Relaxed surfaces of PbZrO4 (P2/c)

Miller indices refer to the conventional cell with roughly a = 5.0 Å, b = 5.8 Å, c = 5.4 Å, beta = 90.5°. A slab's termination, or an adsorbate's site, needn't be the most stable one. Unless it was free, the lattice is the bulk crystal's, which may come from another functional.

A (010) slab (16 O, 4 Pb and 4 Zr atoms), relaxed in r2SCAN+rVV10:
24
Lattice="5.0016 0 0 0.0216 5.3396 0 0 0 25.4689" pbc="T T F"
O 3.756 2.882 7.537
O 1.278 5.127 7.537
Pb 2.506 1.335 8.081
Zr 0.016 4.005 8.719
O 3.881 0.316 9.287
O 1.131 2.354 9.287
O 3.91 3.037 10.381
O 1.124 4.972 10.381
Zr 0.005 1.335 10.886
Pb 2.517 4.005 11.654
O 3.671 0.428 12.131
O 1.341 2.241 12.131
O 3.682 3.098 13.338
O 1.352 4.911 13.338
Pb 2.506 1.335 13.815
Zr 0.016 4.005 14.582
O 3.899 0.368 15.088
O 1.113 2.302 15.088
O 3.892 2.986 16.182
O 1.142 5.024 16.182
Zr 0.005 1.335 16.75
Pb 2.517 4.005 17.388
O 3.745 0.213 17.932
O 1.268 2.457 17.932

A (11-1) slab (32 O, 8 Pb and 8 Zr atoms), relaxed in r2SCAN+rVV10:
48
Lattice="7.331 0 0 -3.4271 6.8949 0 0 0 26.6844" pbc="T T F"
O -0.404 4.964 7.553
O 2.458 4.862 7.782
O 4.747 2.703 7.871
O 0.662 2.293 8.374
Pb 2.775 2.918 8.447
Zr 0.993 6.015 8.495
O 2.849 0.662 8.557
Zr -1.023 3.537 8.753
Pb 0.828 0.179 9.008
O 6.059 0.34 9.323
O -2.398 5.054 9.621
O 0.496 4.811 9.978
O 2.973 3.081 10.582
O 5.868 2.936 10.806
O 0.919 0.823 11.064
Pb 6.116 0.968 11.523
Zr 4.438 4.36 11.533
O 4.017 0.407 11.576
O 2.866 5.672 11.877
Pb 0.767 5.121 12.046
Zr 2.489 1.713 12.052
O -1.35 5.271 12.542
O 1.004 3.138 12.743
O 3.926 2.986 13.034
O 6.356 1.18 13.651
O 1.946 1.028 13.941
O 0.873 5.79 14.142
Zr 0.462 2.453 14.633
Pb -1.244 5.94 14.638
O 3.988 5.389 14.807
O -1.067 3.759 15.108
Pb 4.165 3.198 15.161
Zr 2.417 6.701 15.151
O 2.031 3.343 15.621
O 4.413 1.23 15.878
O -0.023 1.085 16.102
O -0.972 6.25 16.706
O 1.921 6.007 17.063
O 4.222 3.826 17.362
Pb 2.122 3.988 17.676
Zr 3.973 0.629 17.931
O 0.101 3.504 18.128
Pb 0.175 1.248 18.238
Zr -1.47 5.046 18.189
O 2.288 1.873 18.311
O 5.535 1.463 18.814
O -2.935 6.199 18.902
O -0.073 6.097 19.132

A (100) slab (48 O, 12 Pb and 12 Zr atoms), relaxed in r2SCAN+rVV10:
72
Lattice="7.9234 0 0 0.7266 7.8901 0 0 0 30.0046" pbc="T T F"
Pb 5.011 1.974 7.321
Pb 4.867 6.137 7.498
O 1.627 1.291 8.448
O 4.722 0.148 8.543
O 1.416 2.525 8.502
O 6.313 5.18 8.737
O 6.623 2.16 8.828
O 4.096 3.314 8.828
O 8.599 7.606 8.817
O 3.122 5.971 8.918
Zr 6.269 0.318 9.936
Zr 6.053 3.736 9.994
Zr 2.796 4.196 10.042
Zr 2.312 7.474 10.048
O 5.461 1.86 11.124
O 1.774 5.78 11.074
O 0.151 0.648 11.175
O 4.442 4.57 11.153
O 2.345 2.642 11.297
O 7.649 3.836 11.267
O 6.649 6.64 11.299
O 3.937 7.772 11.308
Pb 3.876 1.679 12.488
Pb 0.504 2.227 12.505
Pb 8.139 5.636 12.513
Pb 4.819 6.22 12.509
O 6.305 5.141 13.641
O 4.731 0.083 13.69
O 2.029 1.218 13.676
O 1.122 4.036 13.655
O 6.82 2.07 13.898
O 4.153 3.254 13.905
O 3.205 6.015 13.879
O 8.492 7.192 13.912
Zr 6.29 0.289 15.006
Zr 5.986 3.626 14.998
Zr 2.664 4.211 14.998
Zr 2.415 7.594 15.006
O 0.199 0.661 16.099
O 5.456 1.845 16.106
O 4.51 4.613 16.093
O 1.874 5.79 16.126
O 2.324 2.697 16.329
O 7.544 3.832 16.315
O 3.957 7.769 16.35
O 6.697 6.664 16.363
Pb 3.849 1.689 17.5
Pb 0.477 2.236 17.517
Pb 8.183 5.585 17.495
Pb 4.864 6.169 17.492
O 4.627 0.079 18.737
O 2.008 1.273 18.707
O 1.141 4.033 18.696
O 6.354 5.166 18.705
O 4.201 3.267 18.829
O 6.815 2.055 18.881
O 3.305 6.025 18.931
O 8.56 7.235 18.851
Zr 6.223 0.179 20.011
Zr 2.767 4.332 19.957
Zr 2.283 7.609 19.962
Zr 6.006 3.597 20.069
O 1.957 5.834 21.087
O 0.256 0.602 21.177
O 5.653 1.755 21.176
O 4.403 4.199 21.187
O 6.689 6.625 21.267
O 2.937 1.39 21.502
O 7.553 3.767 21.461
O 2.725 2.624 21.557
Pb 8.135 5.668 22.506
Pb 7.265 1.941 22.684

A (110) slab (24 O, 6 Pb and 6 Zr atoms), relaxed in r2SCAN+rVV10:
36
Lattice="5.3397 0 0 -0.0203 7.6996 0 0 0 25.1928" pbc="T T F"
O 2.427 7.411 7.52
O 0.323 3.411 7.655
O 3.082 4.308 8.223
O 4.998 0.569 8.254
Zr 4.138 2.419 8.321
Pb 3.953 6.274 8.257
O 0.429 5.796 9.167
O 2.305 2.048 9.295
Zr 1.348 3.93 9.315
Pb 1.399 0.132 9.412
O 4.965 2.888 10.088
O 3.071 6.716 10.182
O 0.398 0.213 11.329
O 2.222 4.094 11.255
Pb 3.966 3.067 11.987
Zr 3.999 6.925 11.997
O 3.053 1.154 12.108
O 4.893 5.087 12.115
O 0.426 2.612 13.077
O 2.266 6.545 13.085
Zr 1.32 0.774 13.196
Pb 1.353 4.632 13.206
O 3.097 3.606 13.937
O 4.921 7.486 13.864
O 2.248 0.984 15.011
O 0.355 4.812 15.104
Pb 3.92 7.568 15.781
Zr 3.972 3.77 15.878
O 3.014 5.651 15.898
O 4.891 1.903 16.025
Pb 1.366 1.425 16.936
Zr 1.181 5.281 16.872
O 0.321 7.131 16.939
O 2.238 3.392 16.97
O 4.997 4.289 17.538
O 2.893 0.289 17.673

A (010) slab (24 O, 6 Pb and 6 Zr atoms), relaxed in r2SCAN+rVV10 with the first 16 atoms held:
36
Lattice="5.0016 0 0 0.0216 5.3396 0 0 0 31.3229" pbc="T T F"
O 3.675 0.425 12.115
O 1.337 2.245 12.115
O 3.686 3.095 13.354
O 1.348 4.915 13.354
Pb 2.506 1.335 13.797
Zr 0.016 4.005 14.618
O 3.896 0.375 15.091
O 1.116 2.295 15.091
O 3.907 3.045 16.231
O 1.127 4.964 16.231
Zr 0.005 1.335 16.705
Pb 2.517 4.005 17.526
O 3.675 0.425 17.969
O 1.337 2.245 17.969
O 3.686 3.095 19.208
O 1.348 4.915 19.208
O 3.756 2.883 7.527
O 1.278 5.126 7.527
Pb 2.506 1.335 8.065
Zr 0.016 4.005 8.713
O 3.883 0.32 9.273
O 1.129 2.35 9.273
O 3.908 3.041 10.375
O 1.126 4.969 10.375
Zr 0.005 1.335 10.868
Pb 2.517 4.005 11.66
Pb 2.506 1.335 19.663
Zr 0.016 4.005 20.455
O 3.898 0.371 20.948
O 1.115 2.299 20.948
O 3.894 2.989 22.05
O 1.14 5.02 22.05
Zr 0.005 1.335 22.61
Pb 2.517 4.005 23.258
O 3.746 0.213 23.796
O 1.267 2.457 23.796
